Relaxed structures: amorphous Hf58W23Al19 oxide

A learned potential made each cell by melting and quenching, and DFT then relaxed it at 0 K.

A cell of the glass, with its volume free (Al6Hf18O66W7), relaxed in r2SCAN+rVV10:
97
Lattice="10.7141 0 0 0 10.7141 0 0 0 10.7141" pbc="T T T"
O 5.378 1.697 0.021
Hf 6.616 3.297 0.086
O 5.258 6.648 0.217
O 0.506 1.24 0.541
W 9.099 5.979 0.743
O 3.149 1.3 0.909
O 10.537 6.933 1.021
O 5.985 9.463 1.03
O 7.086 4.995 1.21
O 1.409 3.696 1.299
O 4.752 3.902 1.271
Hf 1.881 7.632 1.427
O 3.666 8.584 1.391
Hf 7.967 9.156 1.397
Al 1.613 1.858 1.717
W 5.224 5.732 1.743
O 8.17 7.268 1.782
O 9.71 10.02 1.858
O 6.863 2.435 2.022
O 9.365 4.612 2.01
Hf 4.606 1.958 2.07
O 3.416 5.902 2.057
O 1.236 8.99 2.788
O 5.668 7.094 2.876
Hf 5.043 9.06 2.876
Hf 7.768 3.932 3.024
Hf 2.067 4.58 3.022
O 2.878 2.589 3.085
O 0.776 1.094 3.234
O 1.358 6.493 3.206
O 7.152 9.56 3.219
O 4.836 0.361 3.425
O 5.893 4.582 3.435
Al 10.704 10.201 3.358
O 3.595 8.462 4.313
O 9.102 10.579 4.42
O 8.231 2.686 4.644
O 0.87 4.01 4.555
Hf 1.62 7.903 4.608
O 3.295 4.633 4.71
O 8.421 5.224 4.661
Al 4.999 4.354 4.923
O 8.645 7.867 4.856
Hf 1.448 2.019 4.951
O 0.408 9.404 5.039
W 7.863 9.447 5.03
O 5.933 9.072 5.18
O 5.443 2.605 5.311
Hf 4.817 0.462 5.503
O 3.011 1.013 5.461
O 0.193 6.535 5.729
O 5.423 5.891 5.763
O 6.905 0.614 5.952
W 9.138 6.049 6.043
O 2.724 6.919 6.138
Hf 4.546 7.772 6.098
W 7.353 2.394 6.157
O 0.297 1.024 6.294
Hf 1.871 4.924 6.294
O 1.705 3.022 6.792
O 6.754 4.056 6.87
O 8.429 9.48 6.893
O 4.226 9.709 6.865
Hf 10.511 9.844 6.973
O 7.872 6.821 7.088
O 9.511 4.755 7.239
O 3.825 4.52 7.323
O 8.643 2.344 7.361
O 1.599 9.106 7.451
W 5.411 5.159 7.71
Al 0.921 1.707 7.879
O 5.168 6.909 7.985
O 4.966 1.834 8.078
O 1.398 5.534 8.188
Al 3.047 9.84 8.186
O 10.201 8.092 8.265
O 2.412 0.844 8.432
O 10.587 0.292 8.636
Al 9.413 3.66 8.737
Hf 8.143 8.197 8.688
O 0.293 2.966 8.921
Hf 1.378 7.477 8.858
O 3.264 8.18 8.984
O 6.363 8.886 9.021
O 5.752 4.49 9.343
W 3.925 1.59 9.472
O 2.996 3.155 9.63
O 4.087 10.403 9.622
O 8.188 3.06 9.797
Hf 1.354 4.363 10.036
O 8.161 6.633 9.95
O 10.037 4.921 10.077
Hf 4.866 8.602 10.223
O 8.691 9.495 10.23
O 1.921 6.268 10.539
O 1.155 8.822 10.532
Hf 10.559 10.33 10.557

A cell of the glass, with its volume free (Al6Hf18O66W7), relaxed in r2SCAN+rVV10:
97
Lattice="10.8649 0 0 0 10.8649 0 0 0 10.8649" pbc="T T T"
O 1.913 2.505 0.116
O 10.329 1.641 0.471
Hf 8.538 6.171 0.547
O 3.291 6.819 0.523
O 6.515 6.401 0.819
O 2.501 10.806 0.807
O 8.288 8.229 0.941
O 5.483 9.343 0.897
Hf 4.587 0.232 1.083
O 10.429 6.732 1.125
O 4.139 2.274 1.245
Hf 10.207 8.826 1.252
Al 6.782 2.804 1.419
Hf 1.525 6.452 1.513
Hf 4.802 5.62 1.591
O 0.388 3.733 1.797
O 6.38 1.141 1.872
O 1.326 8.486 1.87
O 8.414 3.06 2.03
Hf 2.397 2.933 2.143
Hf 6.577 8.318 2.055
O 5.819 3.998 2.34
O 2.832 4.939 2.253
Hf 10.121 1.871 2.425
O 10.473 10.463 2.445
O 8.442 5.566 2.558
Hf 1.718 10.319 2.647
O 1.223 1.448 2.796
O 3.853 10.47 2.936
O 5.224 7.054 3.048
O 7.235 9.821 3.251
O 9.461 8.308 3.442
Al 7.075 0.773 3.461
O 1.442 6.607 3.559
O 8.823 0.788 3.756
W 8.234 4.281 3.811
O 3.615 2.156 3.886
O 9.889 3.311 4.012
O 7.255 2.669 4.102
Hf 5.303 3.198 4.319
O 1.495 3.864 4.314
O 4.151 4.948 4.334
W 9.161 9.826 4.32
O 5.7 0.989 4.562
O 2.126 10.653 4.629
O 6.667 5.027 4.659
W 2.265 5.48 4.666
W 4 0.236 4.76
Al 5.198 6.417 4.803
O 10.647 10.212 5.201
O 9.008 5.061 5.375
O 6.468 7.487 5.417
O 4.726 9.597 5.358
O 3.442 6.931 5.48
Hf 10.775 3.847 5.793
O 8.098 9.644 5.765
O 1.031 5.741 5.997
O 5.343 3.13 6.319
O 2.843 4.13 6.45
O 3.384 0.791 6.47
O 0.605 2.07 6.52
O 9.105 2.697 6.475
Hf 1.27 0.015 6.577
O 5.338 5.705 6.709
Hf 7.447 6.08 6.744
O 1.769 9.01 6.697
Hf 6.394 9.058 6.765
O 9.501 7.038 6.879
W 4.333 4.263 7.337
Hf 2.947 7.633 7.317
O 6.025 0.023 7.532
O 10.185 0.028 7.648
W 9.828 1.76 7.83
O 10.559 4.622 7.924
O 7.126 7.67 7.898
O 4.329 8.91 7.972
Hf 4.238 0.071 8.248
O 7.359 4.698 8.183
W 10.502 6.42 8.186
O 3.486 5.827 8.425
O 1.234 7.215 8.467
O 2.076 0.169 8.587
O 4.185 3.08 8.709
O 8.443 2.044 8.964
O 0.268 2.263 9.049
Al 7.715 3.588 9.458
O 9.458 6.754 9.58
O 4.642 0.908 10.029
Al 3.042 5.61 10.084
Hf 1.104 0.615 10.302
Al 4.59 2.798 10.424
O 8.975 4.338 10.526
O 1.359 5.253 10.522
O 6.43 3.06 10.58
O 10.856 9.854 10.597
Hf 0.139 3.586 10.7
O 4.236 4.534 10.785

A cell of the glass, with its volume free (Al6Hf18O66W7), relaxed in r2SCAN+rVV10:
97
Lattice="10.6784 0 0 0 10.6784 0 0 0 10.6784" pbc="T T T"
W 6.412 5.95 0.054
O 7.742 7.172 0.083
O 10.104 0.905 0.446
O 3.735 3.802 0.382
O 6.145 0.449 0.599
O 0.813 9.505 0.621
W 7.891 0.657 0.66
O 10.469 7.095 0.706
O 9.216 5.14 0.768
Hf 9.97 3.232 0.945
O 6.12 4.495 1.037
Hf 2.525 2.387 1.125
O 2.545 5.871 1.113
Hf 1.71 7.738 1.206
O 8.165 2.359 1.295
Hf 4.131 10.43 1.367
O 5.267 6.769 1.48
Al 0.541 0.261 1.775
O 2.327 0.509 1.966
Hf 4.181 4.87 2.12
O 8.258 10.289 2.054
O 3.164 8.695 2.161
O 0.539 2.149 2.281
W 9.825 6.265 2.273
O 4.845 1.31 2.611
O 0.073 4.608 2.568
O 5.51 9.612 2.711
O 8.864 7.713 2.817
O 2.836 3.476 2.851
O 8.228 5.229 2.955
O 0.758 7.116 3.016
Hf 4.75 7.789 3.198
O 10.546 10.188 3.23
O 5.644 4.74 3.541
O 3.43 6.243 3.551
Al 8.836 9.36 3.574
W 5.952 0.484 3.861
O 7.099 1.879 3.957
Hf 1.083 3.3 3.975
W 7.124 5.435 4.383
O 7.295 9.98 4.37
O 6.157 7.071 4.539
O 9.895 3.543 4.846
O 1.804 1.471 4.905
Hf 2.034 6.969 4.945
O 3.884 8.346 4.943
O 1.337 5.025 4.974
Hf 0.452 10.387 5.146
O 4.756 0.494 5.208
O 9.605 8.934 5.166
O 8.596 6.295 5.277
Hf 8.394 2.317 5.493
O 7.169 4.058 5.527
O 9.771 0.964 5.665
Al 3.366 1.497 5.747
O 4.089 3.135 5.761
O 1.568 8.973 6.033
Hf 10.309 4.944 6.355
O 0.338 6.885 6.384
Hf 4.96 7.605 6.454
O 5.318 5.597 6.621
O 2.91 6.663 6.724
Hf 8.832 7.821 6.717
O 7.145 1.241 6.77
O 6.836 7.934 6.983
W 4.718 4.035 7.194
O 8.86 3.208 7.312
O 3.291 1.184 7.425
O 0.755 3.705 7.362
O 8.604 9.79 7.484
O 9.027 5.963 7.705
Hf 1.528 7.811 7.846
O 3.941 8.574 7.961
O 6.059 3.299 8.082
W 7.372 0.198 8.201
Al 10.376 2.692 8.262
O 3.42 4.342 8.354
O 5.703 10.37 8.447
O 10.57 1.007 8.45
O 10.174 8.134 8.682
O 1.699 9.691 8.733
Al 7.81 3.398 8.786
Hf 3.555 10.577 8.812
O 0.642 5.73 9.141
O 7.642 1.682 9.377
O 7.436 5 9.478
O 5.07 6.374 9.519
Al 4.109 7.812 9.546
O 9.498 3.466 9.627
Hf 9.45 6.212 9.632
Hf 10.489 10.1 9.552
O 2.457 7.262 9.772
O 8.345 10.105 9.913
Hf 2.314 5.004 9.974
O 4.28 9.242 10.444
O 3.452 1.059 10.458
O 1.191 3.41 10.677

A cell of the glass, with its volume free (Al6Hf18O69W8), relaxed in r2SCAN+rVV10:
101
Lattice="10.9721 0 0 0 10.9721 0 0 0 10.9721" pbc="T T T"
Al 9.723 6.284 0.049
Hf 8.511 0.774 0.103
W 5.231 2.08 0.335
O 5.616 3.915 0.266
O 10.177 4.594 0.736
O 7.488 10.206 0.706
O 4.945 0.178 0.831
Hf 8.335 3.728 0.765
O 3.068 4.508 0.81
W 1.276 4.489 0.924
O 10.095 10.557 0.885
O 7.004 1.9 1.031
Al 5.828 9.585 1.004
O 6.999 7.996 1.062
O 9.625 2.078 1.197
O 1.057 6.262 1.353
Hf 0.451 1.152 1.499
Hf 9.017 8.827 1.476
O 5.469 6.271 1.669
O 2.063 10.707 1.738
O 9.461 6.877 1.762
O 1.155 3.01 1.958
O 4.444 2.385 2.171
Hf 4.607 4.534 2.156
O 7.583 4.303 2.448
O 0.067 8.681 2.637
Al 0.073 6.855 2.746
O 5.496 9.175 2.7
Al 6.068 7.474 2.861
O 3.176 5.582 3.021
O 8.66 9.592 3.337
O 0.487 0.736 3.454
O 10.41 5.282 3.467
Hf 1.429 9.849 3.496
O 7.536 7.077 3.679
O 3.924 0.343 3.876
Hf 8.425 5.413 3.885
O 5.02 3.84 4.009
W 4.34 2.106 4.255
O 1.1 6.921 4.264
O 4.995 7.389 4.351
O 2.938 8.831 4.392
O 9.168 1.156 4.519
Hf 3.11 6.688 4.539
O 6.48 10.85 4.569
Hf 4.839 9.502 4.676
W 8.227 10.63 4.708
O 2.894 2.63 5.177
O 7.347 4.237 5.276
Hf 0.396 5.237 5.332
O 0.276 3.263 5.367
Hf 0.163 1.346 5.485
O 1.084 10.374 5.45
O 5.385 1.818 5.677
O 9.376 5.868 5.693
O 2.52 5.247 5.772
O 8.479 9.775 6.231
O 6.084 8.503 6.402
O 4.193 10.497 6.447
Al 3.176 3.818 6.66
O 4.893 4.492 6.742
O 9.627 1.185 6.896
W 6.624 4.114 6.886
O 1.436 1.157 7.23
O 0.318 5.9 7.238
Hf 2.212 10.249 7.162
O 6.836 2.458 7.604
O 9.053 3.856 7.574
Hf 5.111 0.956 7.669
Hf 9.283 6.033 7.685
W 7.168 8.884 7.737
O 3.787 2.436 7.757
O 1.952 3.953 7.942
O 7.179 5.527 7.867
O 8.769 7.951 7.865
O 3.303 8.409 8.039
O 0.683 9.467 8.137
O 6.743 10.601 8.103
W 9.301 2.227 8.324
O 3.294 0.156 8.837
Al 0.964 5.212 8.758
O 10.915 2.457 8.892
Hf 2.1 2.13 8.954
O 6.541 8.063 9.225
O 9.413 0.227 9.341
O 10.318 5.765 9.425
O 1.919 6.523 9.502
O 5.658 1.527 9.652
W 3.178 7.771 9.677
O 8.299 2.544 9.911
O 4.486 6.502 9.88
Hf 10.921 9.823 9.869
O 1.219 3.97 10.174
O 1.13 0.637 10.435
O 1.931 9.024 10.476
O 9.873 8.201 10.632
O 3.357 1.933 10.737
O 7.996 5.587 10.73
Hf 6.299 6.614 10.771
O 4.384 8.936 10.888
Hf 3.105 10.726 10.953

A cell of the glass, with its volume free (Al6Hf19O68W7), relaxed in r2SCAN+rVV10:
100
Lattice="10.6915 0 0 0 10.6915 0 0 0 10.6915" pbc="T T T"
O 2.038 9.145 0.016
Hf 5.895 6.393 0.506
O 7.411 7.956 0.462
O 7.944 3.338 0.618
O 9.956 9.525 0.591
O 1.411 6.813 0.69
O 7.411 0.302 0.861
O 1.356 1.086 0.945
O 3.045 4.072 1.091
Al 9.699 3.304 1.234
O 5.695 4.447 1.163
O 3.956 6.959 1.169
O 9.708 1.528 1.302
O 0.375 4.478 1.441
O 5.16 9.524 1.547
O 5.527 1.771 1.691
O 7.784 5.816 1.651
Hf 0.907 8.571 1.835
W 9.156 10.623 1.791
Al 7.315 4.168 2.109
Hf 1.96 5.495 2.375
O 9.866 7.587 2.415
Hf 4.479 3.416 2.592
W 8.052 7.387 2.59
O 7.82 9.262 2.56
O 6.04 7.277 2.679
O 2.25 9.999 2.693
Hf 6.157 0.102 2.788
O 2.848 2.003 2.815
O 8.901 3.657 2.789
O 2.122 7.477 2.998
O 10.596 10.27 2.96
Hf 4.2 8.034 3.064
O 3.815 5.271 3.28
O 8.212 0.721 3.408
W 1.584 0.908 3.385
O 6.334 3.773 3.505
O 0.206 2.096 3.844
O 4.667 9.844 3.976
Al 9.41 3.05 4.296
O 1.463 4.994 4.272
O 8.154 6.834 4.272
O 5.984 1.208 4.519
O 4.2 3.148 4.663
O 2.261 0.768 5.083
O 3.911 7.23 5.075
O 7.672 9.341 5.129
O 9.547 4.514 5.267
Hf 3.333 5.019 5.275
W 8.312 0.412 5.407
O 8.147 2.359 5.382
Hf 4.372 0.551 5.549
Hf 6.125 3.245 5.49
O 9.994 0.271 5.75
Al 8.593 6.011 5.77
O 7.085 5.025 5.957
O 1.227 9.028 5.964
O 10.36 6.704 6.065
O 2.061 3.445 6.251
Hf 0.496 4.698 6.342
O 2.012 6.067 6.645
O 4.956 9.593 6.58
Al 4.057 8.033 6.656
O 4.744 4.585 6.752
O 5.449 1.858 6.852
Hf 6.894 8.908 6.946
O 7.518 0.234 7.015
W 0.978 7.69 7.006
O 10.361 2.612 7.187
O 8.045 7.048 7.22
Hf 1.654 1.768 7.263
O 5.533 7.336 7.266
O 3.362 0.783 7.392
Hf 6.224 5.556 7.761
O 2.767 8.03 7.944
O 7.739 3.966 8.138
O 10.298 4.959 8.227
Al 4.722 1.379 8.435
O 10.573 8.025 8.402
W 9.231 3.111 8.563
O 0.885 0.455 8.77
O 7.519 9.089 8.85
O 2.234 2.799 8.869
O 8.412 1.714 9.271
Hf 8.577 7.431 9.283
O 5.954 0.505 9.373
O 5.116 2.88 9.423
O 2.176 5.557 9.352
O 4.631 5.697 9.544
O 7.113 6.063 9.529
Hf 3.481 4.028 9.848
O 4.909 8.197 9.846
O 3.585 0.735 9.952
Hf 3.103 7.29 10.006
O 10.194 3.4 10.144
W 1.925 0.236 10.223
Hf 0.357 5.327 10.221
Hf 6.201 9.507 10.459
Hf 6.604 2.055 10.612
O 9.653 6.534 10.592

A cell of the glass, with its volume free (Al6Hf18O66W7), relaxed in r2SCAN+rVV10:
97
Lattice="10.5465 0 0 0 10.5465 0 0 0 10.5465" pbc="T T T"
O 1.673 3.708 0.078
O 9.349 4.384 0.1
O 3.997 3.01 0.231
O 9.424 8.864 0.244
O 2.62 5.932 0.526
O 4.167 0.186 0.699
Hf 0.468 5.313 0.671
O 2.349 8.603 0.731
O 6.598 3.966 0.753
O 7.772 6.594 0.984
W 3.628 7.273 1.14
O 0.727 10.362 1.264
Hf 8.131 2.573 1.463
Al 2.59 10.33 1.475
W 2.827 3.288 1.678
O 10.236 2.696 1.821
O 5.057 5.932 1.79
W 6.791 5.494 1.937
Hf 5.874 10.154 1.872
O 2.187 1.65 2.012
Hf 9.023 8.096 2.018
O 8.843 0.507 2.054
O 6.512 1.618 2.231
O 10.328 6.403 2.22
O 4.561 8.512 2.292
O 7.308 8.847 2.274
W 10.518 1.018 2.41
O 1.626 4.48 2.443
O 4.219 3.413 2.807
O 7.931 4.175 2.8
O 2.539 7.077 3
O 2.547 9.891 3.205
O 4.927 0.155 3.572
O 7.069 6.345 3.574
Al 3.493 8.426 3.751
O 9.969 8.541 3.873
O 0.6 0.786 4.036
Hf 5.305 1.989 3.993
Hf 1.069 5.96 3.962
O 9.015 2.152 4.086
O 4.701 7.137 4.448
O 9.796 4.884 4.583
O 6.758 9.038 4.639
W 8.494 3.656 4.762
O 6.6 3.439 4.872
O 3.518 2.055 4.952
Hf 2.372 0.359 5.095
O 2.099 4.755 5.088
W 6.336 7.349 5.075
O 3.197 9.005 5.375
O 0.761 7.06 5.695
W 10.007 8.686 5.731
O 8.344 7.413 5.754
O 5.917 1.134 5.851
O 8.786 10.015 5.904
O 1.365 1.944 6.184
O 0.784 9.86 6.168
Hf 2.738 3.436 6.361
O 6.488 5.971 6.453
Hf 6.883 10.044 6.526
O 8.437 3.326 6.587
O 5.635 8.386 6.611
O 4.73 3.923 6.813
Hf 6.399 2.73 7.072
O 3.037 0.164 7.246
O 3.675 6.647 7.326
Hf 3.631 8.622 7.264
O 9.907 7.964 7.546
Hf 8.086 6.855 7.682
O 7.542 0.964 7.829
Al 5.087 5.661 7.752
Hf 0.982 6.488 7.752
Hf 1.11 1.011 7.967
O 1.901 4.712 7.969
O 9.549 5.462 7.979
O 1.859 8.277 8.294
O 7.574 8.914 8.27
O 2.794 2.378 8.406
O 10.503 2.485 8.508
O 6.974 4.007 8.628
O 4.895 9.615 8.584
Hf 9.019 3.646 8.826
O 6.358 6.779 8.781
O 10.213 10.313 8.795
O 5.43 2.076 8.867
Hf 3.946 0.752 9.221
O 4.448 4.803 9.216
Al 2.859 3.932 9.298
Hf 8.315 0 9.441
Al 6.075 8.483 9.373
O 2.026 0.151 9.696
Al 5.597 3.599 9.834
O 0.5 6.777 9.828
Hf 0.756 8.956 9.906
O 8.286 1.924 10.157
O 4.72 7.738 10.373
O 6.697 9.818 10.474
